Relaxed structures: P4/mbm Mo3B2(100) on P-3m1 HfTe2(0001)

8 cells of Mo3B2(100) on 11 of HfTe2(0001), with [011] along [1-100]; the film is strained by +3.4% and −4.1% in the plane and +0.3% along its normal. The learned potential PET-MAD placed the film on the substrate, for up to three pairs of terminations. DFT then relaxed up to 6 Å on each side of the interface, with the rest of the substrate held and the rest of the film rigid, and the same atoms of each slab alone.

The interface (64 B, 22 Hf, 96 Mo and 44 Te atoms), relaxed in r2SCAN+rVV10:
226
Lattice="0 6.8659 0 -21.8023 -3.433 0 0 0 38.4" pbc="T T F"
Te -19.823 -2.292 7.501
Te -15.859 -2.292 7.501
Te -17.841 1.142 7.501
Te -13.877 1.141 7.501
Te -9.913 1.141 7.501
Te -5.949 1.141 7.501
Te -1.985 1.141 7.501
Te -11.895 4.574 7.501
Te -7.931 4.574 7.501
Te -3.967 4.575 7.501
Te -0.003 4.575 7.501
Hf -19.824 -0.009 9.255
Hf -15.86 -0.009 9.255
Hf -11.896 -0.009 9.255
Hf -7.932 -0.009 9.255
Hf -3.968 -0.009 9.255
Hf -17.842 3.424 9.255
Hf -13.878 3.424 9.255
Hf -9.914 3.424 9.255
Hf -5.95 3.424 9.255
Hf -1.986 3.424 9.255
Hf -0.004 6.857 9.255
Te -17.842 -1.145 11.003
Te -13.878 -1.145 11.003
Te -9.914 -1.145 11.003
Te -19.824 2.288 11.003
Te -15.86 2.288 11.003
Te -11.896 2.288 11.003
Te -7.932 2.288 11.003
Te -3.968 2.288 11.003
Te -0.004 2.288 11.003
Te -5.95 5.721 11.003
Te -1.986 5.721 11.003
Te -19.816 -2.296 14.11
Te -1.958 1.253 14.083
Te -3.778 4.736 14.105
Te -0.011 4.682 14.076
Te -17.997 1.135 14.187
Te -16.045 -2.483 14.255
Te -5.926 1.229 14.269
Te -13.809 0.596 14.645
Te -7.936 4.421 14.567
Te -10.078 0.884 15.111
Te -11.819 4.195 15.292
Hf -21.788 -3.307 15.843
Hf -20.058 -0.063 15.817
Hf -3.838 0.152 15.846
Hf -14.339 2.953 15.946
Hf -1.834 3.452 15.886
Hf -5.525 3.648 15.923
Hf -16.308 -0.204 15.969
Hf -7.631 -0.189 16.034
Hf -18.098 3.347 16.06
Hf -11.957 -0.291 16.961
Hf -10.201 2.728 17.312
Te -7.354 2.231 17.557
Te -1.895 5.843 17.565
Te -14.482 -1.633 17.704
Te -20.042 2.163 17.731
Te -16.267 1.96 17.835
Te -3.705 2.347 17.812
Te -0.027 2.285 17.765
Te -18.297 -1.094 17.875
Te -5.646 5.811 17.907
Te -12.901 2.09 18.257
Te -9.517 -1.393 18.376
Mo -19.101 -2.988 19.737
Mo -10.892 0.909 19.657
Mo -5.544 3.436 19.658
Mo -0.08 6.138 19.715
Mo -16.309 -1.595 19.751
Mo -13.558 -0.271 19.79
Mo -2.839 4.672 19.768
Mo -8.407 2.219 19.887
B -10.023 -1.009 20.635
B -7.318 0.206 20.621
B -20.924 0.658 20.55
B -4.6 1.462 20.56
B -18.204 1.916 20.565
B -1.874 2.748 20.583
B -15.442 3.268 20.601
B -12.727 4.537 20.622
Mo -21.503 -1.631 20.724
Mo -18.737 -0.379 20.792
Mo -2.425 0.486 20.838
Mo -16.033 1.011 20.76
Mo -7.88 4.794 20.846
Mo -5.146 6.033 20.765
Mo -13.288 2.261 20.898
Mo -10.584 3.5 20.88
Mo -6.484 2 21.741
Mo -20.112 2.43 21.739
Mo -3.788 3.26 21.748
Mo -17.394 3.738 21.705
Mo -1.056 4.58 21.686
Mo -14.646 -1.825 21.754
Mo -11.936 -0.539 21.771
Mo -9.21 0.718 21.826
B -19.544 -2.171 21.985
B -16.804 -0.863 21.988
B -0.456 -0.038 21.992
B -14.088 0.431 22.037
B -5.919 4.244 21.992
B -3.205 5.523 22.004
B -11.347 1.69 22.058
B -8.637 2.978 22.098
Mo -20.58 -0.06 22.738
Mo -17.844 1.236 22.747
Mo -6.93 -0.492 22.777
Mo -4.234 0.78 22.762
Mo -1.496 2.08 22.754
Mo -15.142 2.539 22.779
Mo -12.386 3.844 22.809
Mo -9.662 5.095 22.794
B -16.174 -2.177 23.486
B -13.445 -0.878 23.505
B -10.737 0.411 23.523
B -7.989 1.675 23.518
B -21.626 2.092 23.472
B -5.28 2.945 23.491
B -18.897 3.395 23.475
B -2.545 4.235 23.476
Mo -21.034 -2.541 23.768
Mo -18.312 -1.233 23.789
Mo -15.585 0.047 23.781
Mo -12.866 1.359 23.827
Mo -10.142 2.64 23.831
Mo -7.399 3.906 23.811
Mo -4.678 5.176 23.794
Mo -1.954 6.464 23.78
Mo -11.492 -1.451 24.793
Mo -8.766 -0.173 24.796
Mo -6.038 1.102 24.782
Mo -19.668 1.539 24.771
Mo -3.316 2.393 24.773
Mo -16.95 2.838 24.768
Mo -0.588 3.679 24.763
Mo -14.219 4.124 24.787
B -20.261 -0.696 25.081
B -3.904 0.156 25.089
B -17.538 0.596 25.087
B -1.181 1.444 25.084
B -14.818 1.887 25.098
B -12.089 3.181 25.112
B -9.354 4.465 25.11
B -6.628 5.743 25.095
Mo -19.209 -2.842 25.798
Mo -16.483 -1.555 25.798
Mo -13.758 -0.268 25.798
Mo -11.033 1.02 25.798
Mo -8.307 2.307 25.798
Mo -5.582 3.594 25.798
Mo -2.857 4.882 25.798
Mo -0.132 6.169 25.798
B -9.984 -1.129 26.49
B -7.259 0.158 26.49
B -20.886 0.587 26.49
B -4.534 1.446 26.49
B -18.16 1.875 26.49
B -1.808 2.733 26.49
B -15.435 3.162 26.49
B -12.71 4.449 26.49
Mo -21.458 -1.676 26.807
Mo -18.732 -0.389 26.807
Mo -2.381 0.47 26.807
Mo -16.007 0.899 26.807
Mo -13.282 2.186 26.807
Mo -10.556 3.473 26.807
Mo -7.831 4.761 26.807
Mo -5.106 6.048 26.807
Mo -14.682 -1.815 27.752
Mo -11.956 -0.527 27.752
Mo -9.231 0.76 27.752
Mo -6.506 2.047 27.752
Mo -20.132 2.477 27.752
Mo -3.78 3.335 27.752
Mo -17.407 3.764 27.752
Mo -1.055 4.622 27.752
B -19.537 -2.174 28.197
B -16.811 -0.887 28.197
B -0.46 -0.029 28.197
B -14.086 0.4 28.197
B -11.361 1.688 28.197
B -8.635 2.975 28.197
B -5.91 4.262 28.197
B -3.185 5.55 28.197
Mo -6.961 -0.461 28.753
Mo -20.588 -0.032 28.753
Mo -4.236 0.826 28.753
Mo -17.862 1.255 28.753
Mo -1.51 2.114 28.753
Mo -15.137 2.543 28.753
Mo -12.412 3.83 28.753
Mo -9.686 5.117 28.753
B -16.187 -2.165 29.527
B -13.462 -0.877 29.527
B -10.736 0.41 29.527
B -8.011 1.698 29.527
B -21.638 2.127 29.527
B -5.286 2.985 29.527
B -18.912 3.414 29.527
B -2.561 4.272 29.527
Mo -21.049 -2.504 29.935
Mo -18.324 -1.216 29.935
Mo -15.598 0.071 29.935
Mo -12.873 1.358 29.935
Mo -10.148 2.646 29.935
Mo -7.423 3.933 29.935
Mo -4.697 5.221 29.935
Mo -1.972 6.508 29.935
Mo -11.472 -1.508 30.616
Mo -8.746 -0.221 30.616
Mo -6.021 1.066 30.616
Mo -19.648 1.496 30.616
Mo -3.296 2.354 30.616
Mo -16.922 2.783 30.616
Mo -0.571 3.641 30.616
Mo -14.197 4.07 30.616
B -6.679 -1.031 30.918
B -20.305 -0.602 30.918
B -3.954 0.256 30.918
B -17.58 0.685 30.918
B -1.228 1.543 30.918
B -14.855 1.972 30.918
B -12.129 3.26 30.918
B -9.404 4.547 30.918

The strained slab of P4/mbm Mo3B2(100) alone (64 B and 96 Mo atoms), relaxed in r2SCAN+rVV10:
160
Lattice="0 6.8659 0 -21.8023 -3.433 0 0 0 25.6" pbc="T T F"
Mo -19.159 -2.95 7.23
Mo -16.433 -1.663 7.23
Mo -13.708 -0.375 7.23
Mo -10.983 0.912 7.23
Mo -8.257 2.199 7.23
Mo -5.532 3.487 7.23
Mo -2.807 4.774 7.23
Mo -0.082 6.061 7.23
B -10 -1.102 7.964
B -7.274 0.185 7.964
B -20.901 0.614 7.964
B -4.549 1.472 7.964
B -18.175 1.902 7.964
B -1.824 2.76 7.964
B -15.45 3.189 7.964
B -12.725 4.476 7.964
Mo -21.457 -1.667 8.255
Mo -18.732 -0.379 8.255
Mo -2.38 0.479 8.255
Mo -16.006 0.908 8.255
Mo -13.281 2.195 8.255
Mo -10.556 3.483 8.255
Mo -7.83 4.77 8.255
Mo -5.105 6.058 8.255
Mo -14.652 -1.866 9.127
Mo -11.927 -0.579 9.127
Mo -9.202 0.709 9.127
Mo -6.476 1.996 9.127
Mo -20.103 2.425 9.127
Mo -3.751 3.283 9.127
Mo -17.377 3.713 9.127
Mo -1.026 4.571 9.127
B -19.518 -2.197 9.452
B -16.793 -0.91 9.452
B -0.441 -0.052 9.452
B -14.068 0.377 9.452
B -11.342 1.665 9.452
B -8.617 2.952 9.452
B -5.892 4.239 9.452
B -3.167 5.527 9.452
Mo -6.937 -0.49 10.176
Mo -20.563 -0.061 10.176
Mo -4.211 0.798 10.176
Mo -17.838 1.227 10.176
Mo -1.486 2.085 10.176
Mo -15.113 2.514 10.176
Mo -12.387 3.801 10.176
Mo -9.662 5.089 10.176
B -16.162 -2.202 10.892
B -13.437 -0.915 10.892
B -10.712 0.372 10.892
B -7.986 1.66 10.892
B -21.613 2.089 10.892
B -5.261 2.947 10.892
B -18.888 3.376 10.892
B -2.536 4.235 10.892
Mo -21.019 -2.549 11.208
Mo -18.294 -1.262 11.208
Mo -15.569 0.026 11.208
Mo -12.844 1.313 11.208
Mo -10.118 2.6 11.208
Mo -7.393 3.888 11.208
Mo -4.668 5.175 11.208
Mo -1.942 6.463 11.208
Mo -11.483 -1.471 12.18
Mo -8.758 -0.184 12.18
Mo -6.032 1.103 12.18
Mo -19.659 1.533 12.18
Mo -3.307 2.391 12.18
Mo -16.933 2.82 12.18
Mo -0.582 3.678 12.18
Mo -14.208 4.107 12.18
B -20.25 -0.702 12.506
B -3.898 0.156 12.506
B -17.525 0.585 12.506
B -1.173 1.443 12.506
B -14.8 1.872 12.506
B -12.074 3.16 12.506
B -9.349 4.447 12.506
B -6.624 5.734 12.506
Mo -19.197 -2.855 13.204
Mo -16.472 -1.567 13.204
Mo -13.747 -0.28 13.204
Mo -11.021 1.007 13.204
Mo -8.296 2.295 13.204
Mo -5.571 3.582 13.204
Mo -2.845 4.87 13.204
Mo -0.12 6.157 13.204
B -9.973 -1.141 13.896
B -7.248 0.146 13.896
B -20.874 0.575 13.896
B -4.522 1.433 13.896
B -18.149 1.863 13.896
B -1.797 2.721 13.896
B -15.424 3.15 13.896
B -12.698 4.437 13.896
Mo -21.446 -1.688 14.214
Mo -18.721 -0.401 14.214
Mo -2.369 0.457 14.214
Mo -15.996 0.887 14.214
Mo -13.271 2.174 14.214
Mo -10.545 3.461 14.214
Mo -7.82 4.749 14.214
Mo -5.095 6.036 14.214
Mo -14.67 -1.827 15.158
Mo -11.945 -0.54 15.158
Mo -9.22 0.748 15.158
Mo -6.495 2.035 15.158
Mo -20.121 2.464 15.158
Mo -3.769 3.322 15.158
Mo -17.396 3.752 15.158
Mo -1.044 4.61 15.158
B -19.525 -2.187 15.603
B -16.8 -0.899 15.603
B -0.448 -0.041 15.603
B -14.075 0.388 15.603
B -11.349 1.675 15.603
B -8.624 2.963 15.603
B -5.899 4.25 15.603
B -3.174 5.538 15.603
Mo -6.95 -0.473 16.16
Mo -20.576 -0.044 16.16
Mo -4.224 0.814 16.16
Mo -17.851 1.243 16.16
Mo -1.499 2.101 16.16
Mo -15.126 2.53 16.16
Mo -12.4 3.818 16.16
Mo -9.675 5.105 16.16
B -16.176 -2.177 16.934
B -13.451 -0.889 16.934
B -10.725 0.398 16.934
B -8 1.685 16.934
B -21.626 2.114 16.934
B -5.275 2.973 16.934
B -18.901 3.402 16.934
B -2.549 4.26 16.934
Mo -21.038 -2.516 17.342
Mo -18.312 -1.228 17.342
Mo -15.587 0.059 17.342
Mo -12.862 1.346 17.342
Mo -10.137 2.634 17.342
Mo -7.411 3.921 17.342
Mo -4.686 5.208 17.342
Mo -1.961 6.496 17.342
Mo -11.46 -1.52 18.022
Mo -8.735 -0.233 18.022
Mo -6.01 1.054 18.022
Mo -19.636 1.483 18.022
Mo -3.284 2.342 18.022
Mo -16.911 2.771 18.022
Mo -0.559 3.629 18.022
Mo -14.186 4.058 18.022
B -6.667 -1.044 18.324
B -20.294 -0.615 18.324
B -3.942 0.244 18.324
B -17.569 0.673 18.324
B -1.217 1.531 18.324
B -14.843 1.96 18.324
B -12.118 3.248 18.324
B -9.393 4.535 18.324

The interface (64 B, 22 Hf, 96 Mo and 44 Te atoms), relaxed in r2SCAN+rVV10:
226
Lattice="0 6.8659 0 -21.8023 -3.433 0 0 0 38.4" pbc="T T F"
Te -19.823 -2.292 7.577
Te -15.859 -2.292 7.577
Te -17.841 1.142 7.577
Te -13.877 1.141 7.577
Te -9.913 1.141 7.577
Te -5.949 1.141 7.577
Te -1.985 1.141 7.577
Te -11.895 4.574 7.577
Te -7.931 4.574 7.577
Te -3.967 4.575 7.577
Te -0.003 4.575 7.577
Hf -19.824 -0.009 9.331
Hf -15.86 -0.009 9.331
Hf -11.896 -0.009 9.331
Hf -7.932 -0.009 9.331
Hf -3.968 -0.009 9.331
Hf -17.842 3.424 9.331
Hf -13.878 3.424 9.331
Hf -9.914 3.424 9.331
Hf -5.95 3.424 9.331
Hf -1.986 3.424 9.331
Hf -0.004 6.857 9.331
Te -17.842 -1.145 11.079
Te -13.878 -1.145 11.079
Te -9.914 -1.145 11.079
Te -19.824 2.288 11.079
Te -15.86 2.288 11.079
Te -11.896 2.288 11.079
Te -7.932 2.288 11.079
Te -3.968 2.288 11.079
Te -0.004 2.288 11.079
Te -5.95 5.721 11.079
Te -1.986 5.721 11.079
Te -9.924 1.134 14.24
Te -7.939 4.641 14.234
Te -15.91 -2.375 14.3
Te -13.995 1.156 14.33
Te -5.842 1.19 14.268
Te -1.982 1.176 14.346
Te -11.846 4.636 14.286
Te -3.988 4.621 14.327
Te -19.884 -2.284 14.434
Te -21.706 1.103 14.389
Te -17.899 1.049 14.486
Hf -11.969 0.129 15.967
Hf -7.813 0.123 15.962
Hf -9.808 3.36 15.96
Hf -13.766 3.534 15.998
Hf -6.048 3.471 15.969
Hf -1.992 3.533 16.017
Hf -15.881 -0.2 16.093
Hf -3.92 0.002 16.106
Hf -17.907 3.413 16.065
Hf -0.127 6.799 16.054
Hf -19.822 -0.083 16.287
Te -9.906 -1.095 17.522
Te -15.791 2.232 17.616
Te -0.12 2.221 17.845
Te -11.83 2.381 17.786
Te -4.006 2.431 17.773
Te -5.99 5.73 17.753
Te -17.759 -1.342 17.982
Te -13.837 -1.086 17.989
Te -7.876 2.276 17.97
Te -1.962 5.684 17.951
Te -19.969 2.338 18.088
Mo -7.19 -0.026 20.065
Mo -20.801 0.37 20.051
Mo -4.456 1.25 20.15
Mo -18.07 1.693 20.124
Mo -1.742 2.561 20.087
Mo -12.638 4.161 20.056
Mo -9.931 -1.309 20.166
Mo -15.4 2.942 20.177
B -21.461 -1.713 20.538
B -18.766 -0.398 20.494
B -2.401 0.479 20.483
B -13.337 2.134 20.511
B -10.596 3.461 20.515
B -7.86 4.766 20.489
B -5.132 6.046 20.537
B -16.05 0.872 20.556
Mo -1.375 5.18 20.846
Mo -17.69 -2.516 20.867
Mo -14.958 -1.274 20.884
Mo -12.263 -0.054 20.915
Mo -9.519 1.278 20.926
Mo -6.838 2.58 20.87
Mo -20.432 3.038 20.874
Mo -4.084 3.866 20.922
B -8.435 -0.89 21.728
B -5.757 0.386 21.734
B -19.356 0.835 21.706
B -3.001 1.679 21.732
B -0.274 2.969 21.706
B -13.89 3.386 21.729
B -11.21 4.657 21.732
B -16.629 2.097 21.771
Mo -19.913 -1.468 22.102
Mo -17.188 -0.2 22.111
Mo -0.834 0.666 22.087
Mo -14.447 1.072 22.121
Mo -11.732 2.347 22.089
Mo -9.013 3.66 22.098
Mo -6.292 4.945 22.084
Mo -3.558 6.233 22.101
Mo -13.143 -1.622 22.905
Mo -10.418 -0.331 22.93
Mo -7.696 0.97 22.911
Mo -21.319 1.392 22.874
Mo -4.971 2.242 22.908
Mo -18.594 2.684 22.898
Mo -2.232 3.541 22.898
Mo -15.868 3.959 22.917
B -17.983 -2.005 23.322
B -15.26 -0.713 23.323
B -12.531 0.57 23.335
B -9.812 1.87 23.331
B -7.085 3.157 23.32
B -20.707 3.586 23.311
B -4.356 4.442 23.319
B -1.625 5.726 23.312
Mo -21.787 -1.082 24.016
Mo -5.439 -0.225 24.024
Mo -19.064 0.212 24.014
Mo -2.708 1.058 24.016
Mo -16.33 1.484 24.031
Mo -13.605 2.775 24.025
Mo -10.887 4.059 24.026
Mo -8.157 5.349 24.02
B -20.109 2.345 24.647
B -1.024 4.49 24.648
B -14.658 -1.952 24.662
B -11.931 -0.666 24.665
B -9.204 0.625 24.663
B -6.479 1.915 24.661
B -3.75 3.201 24.654
B -17.384 3.626 24.659
Mo -0.443 6.73 25.05
Mo -19.52 -2.279 25.055
Mo -16.798 -0.998 25.057
Mo -14.068 0.287 25.064
Mo -11.348 1.586 25.059
Mo -8.616 2.869 25.063
Mo -5.893 4.156 25.051
Mo -3.162 5.442 25.056
Mo -9.979 -1.21 25.987
Mo -7.254 0.077 25.987
Mo -20.88 0.506 25.987
Mo -4.529 1.364 25.987
Mo -18.155 1.793 25.987
Mo -1.803 2.652 25.987
Mo -15.43 3.081 25.987
Mo -12.705 4.368 25.987
B -21.472 -1.726 26.342
B -18.747 -0.438 26.342
B -2.395 0.42 26.342
B -16.021 0.849 26.342
B -13.296 2.137 26.342
B -10.571 3.424 26.342
B -7.846 4.711 26.342
B -5.12 5.999 26.342
Mo -17.693 -2.596 26.982
Mo -14.968 -1.309 26.982
Mo -12.242 -0.021 26.982
Mo -9.517 1.266 26.982
Mo -6.792 2.554 26.982
Mo -20.418 2.983 26.982
Mo -4.067 3.841 26.982
Mo -1.341 5.128 26.982
B -8.454 -0.907 27.704
B -5.729 0.38 27.704
B -19.356 0.81 27.704
B -3.004 1.668 27.704
B -16.63 2.097 27.704
B -0.279 2.955 27.704
B -13.905 3.384 27.704
B -11.18 4.672 27.704
Mo -19.966 -1.379 28.093
Mo -3.614 -0.52 28.093
Mo -17.241 -0.091 28.093
Mo -0.889 0.767 28.093
Mo -14.515 1.196 28.093
Mo -11.79 2.483 28.093
Mo -9.065 3.771 28.093
Mo -6.339 5.058 28.093
Mo -13.112 -1.673 28.949
Mo -10.387 -0.386 28.949
Mo -7.662 0.901 28.949
Mo -21.288 1.33 28.949
Mo -4.936 2.189 28.949
Mo -18.563 2.618 28.949
Mo -2.211 3.476 28.949
Mo -15.838 3.905 28.949
B -20.725 -3.252 29.256
B -18 -1.965 29.256
B -15.275 -0.678 29.256
B -12.549 0.61 29.256
B -9.824 1.897 29.256
B -7.099 3.184 29.256
B -4.373 4.472 29.256
B -1.648 5.759 29.256
Mo -21.779 -1.081 30.098
Mo -5.427 -0.223 30.098
Mo -19.054 0.206 30.098
Mo -2.702 1.065 30.098
Mo -16.328 1.494 30.098
Mo -13.603 2.781 30.098
Mo -10.878 4.068 30.098
Mo -8.153 5.356 30.098
B -14.715 -1.837 30.536
B -11.989 -0.549 30.536
B -9.264 0.738 30.536
B -6.539 2.025 30.536
B -20.165 2.455 30.536
B -3.813 3.313 30.536
B -17.44 3.742 30.536
B -1.088 4.6 30.536
Mo -19.486 -2.349 30.857
Mo -16.76 -1.062 30.857
Mo -14.035 0.225 30.857
Mo -11.31 1.513 30.857
Mo -8.584 2.8 30.857
Mo -5.859 4.088 30.857
Mo -3.134 5.375 30.857
Mo -0.409 6.662 30.857

The strained slab of P4/mbm Mo3B2(100) alone (64 B and 96 Mo atoms), relaxed in r2SCAN+rVV10:
160
Lattice="0 6.8659 0 -21.8023 -3.433 0 0 0 24" pbc="T T F"
Mo -9.95 -1.259 6.652
Mo -7.225 0.028 6.652
Mo -20.852 0.457 6.652
Mo -4.5 1.315 6.652
Mo -18.126 1.745 6.652
Mo -1.775 2.603 6.652
Mo -15.401 3.032 6.652
Mo -12.676 4.319 6.652
B -21.52 -1.628 6.969
B -5.169 -0.77 6.969
B -18.795 -0.341 6.969
B -2.443 0.517 6.969
B -16.07 0.946 6.969
B -13.345 2.234 6.969
B -10.619 3.521 6.969
B -7.894 4.809 6.969
Mo -17.697 -2.572 7.386
Mo -14.972 -1.285 7.386
Mo -12.247 0.002 7.386
Mo -9.522 1.29 7.386
Mo -6.796 2.577 7.386
Mo -20.423 3.006 7.386
Mo -4.071 3.864 7.386
Mo -1.346 5.152 7.386
B -8.458 -0.894 8.245
B -5.733 0.393 8.245
B -19.359 0.823 8.245
B -3.008 1.681 8.245
B -16.634 2.11 8.245
B -0.282 2.968 8.245
B -13.909 3.397 8.245
B -11.184 4.685 8.245
Mo -19.903 -1.502 8.568
Mo -17.178 -0.214 8.568
Mo -0.826 0.644 8.568
Mo -14.453 1.073 8.568
Mo -11.727 2.361 8.568
Mo -9.002 3.648 8.568
Mo -6.277 4.935 8.568
Mo -3.552 6.223 8.568
Mo -13.146 -1.604 9.397
Mo -10.421 -0.317 9.397
Mo -7.696 0.971 9.397
Mo -21.322 1.4 9.397
Mo -4.97 2.258 9.397
Mo -18.597 2.687 9.397
Mo -2.245 3.545 9.397
Mo -15.872 3.974 9.397
B -17.989 -1.983 9.817
B -15.264 -0.696 9.817
B -12.538 0.592 9.817
B -9.813 1.879 9.817
B -7.088 3.167 9.817
B -20.714 3.596 9.817
B -4.362 4.454 9.817
B -1.637 5.741 9.817
Mo -21.782 -1.089 10.501
Mo -5.43 -0.231 10.501
Mo -19.057 0.198 10.501
Mo -2.705 1.057 10.501
Mo -16.331 1.486 10.501
Mo -13.606 2.773 10.501
Mo -10.881 4.06 10.501
Mo -8.156 5.348 10.501
B -14.656 -1.946 11.154
B -11.931 -0.658 11.154
B -9.206 0.629 11.154
B -6.48 1.917 11.154
B -20.107 2.346 11.154
B -3.755 3.204 11.154
B -17.382 3.633 11.154
B -1.03 4.491 11.154
Mo -19.52 -2.279 11.548
Mo -16.795 -0.992 11.548
Mo -14.069 0.295 11.548
Mo -11.344 1.583 11.548
Mo -8.619 2.87 11.548
Mo -5.894 4.157 11.548
Mo -3.168 5.445 11.548
Mo -0.443 6.732 11.548
Mo -9.977 -1.213 12.475
Mo -7.252 0.074 12.475
Mo -20.878 0.503 12.475
Mo -4.526 1.362 12.475
Mo -18.153 1.791 12.475
Mo -1.801 2.649 12.475
Mo -15.428 3.078 12.475
Mo -12.702 4.365 12.475
B -21.47 -1.728 12.83
B -18.744 -0.441 12.83
B -2.393 0.417 12.83
B -16.019 0.846 12.83
B -13.294 2.134 12.83
B -10.568 3.421 12.83
B -7.843 4.708 12.83
B -5.118 5.996 12.83
Mo -17.691 -2.599 13.47
Mo -14.965 -1.311 13.47
Mo -12.24 -0.024 13.47
Mo -9.515 1.263 13.47
Mo -6.79 2.551 13.47
Mo -20.416 2.98 13.47
Mo -4.064 3.838 13.47
Mo -1.339 5.125 13.47
B -8.452 -0.91 14.191
B -5.727 0.378 14.191
B -19.353 0.807 14.191
B -3.001 1.665 14.191
B -16.628 2.094 14.191
B -0.276 2.952 14.191
B -13.903 3.381 14.191
B -11.177 4.669 14.191
Mo -19.963 -1.381 14.58
Mo -3.612 -0.523 14.58
Mo -17.238 -0.094 14.58
Mo -0.886 0.764 14.58
Mo -14.513 1.193 14.58
Mo -11.787 2.481 14.58
Mo -9.062 3.768 14.58
Mo -6.337 5.055 14.58
Mo -13.11 -1.676 15.436
Mo -10.385 -0.389 15.436
Mo -7.659 0.899 15.436
Mo -21.286 1.328 15.436
Mo -4.934 2.186 15.436
Mo -18.561 2.615 15.436
Mo -2.209 3.473 15.436
Mo -15.835 3.902 15.436
B -20.723 -3.255 15.743
B -17.997 -1.968 15.743
B -15.272 -0.681 15.743
B -12.547 0.607 15.743
B -9.822 1.894 15.743
B -7.096 3.182 15.743
B -4.371 4.469 15.743
B -1.646 5.756 15.743
Mo -21.777 -1.084 16.586
Mo -5.425 -0.226 16.586
Mo -19.051 0.204 16.586
Mo -2.7 1.062 16.586
Mo -16.326 1.491 16.586
Mo -13.601 2.778 16.586
Mo -10.876 4.066 16.586
Mo -8.15 5.353 16.586
B -14.712 -1.84 17.023
B -11.987 -0.552 17.023
B -9.262 0.735 17.023
B -6.536 2.023 17.023
B -20.163 2.452 17.023
B -3.811 3.31 17.023
B -17.438 3.739 17.023
B -1.086 4.597 17.023
Mo -19.483 -2.352 17.345
Mo -16.758 -1.065 17.345
Mo -14.033 0.223 17.345
Mo -11.307 1.51 17.345
Mo -8.582 2.797 17.345
Mo -5.857 4.085 17.345
Mo -3.132 5.372 17.345
Mo -0.406 6.66 17.345
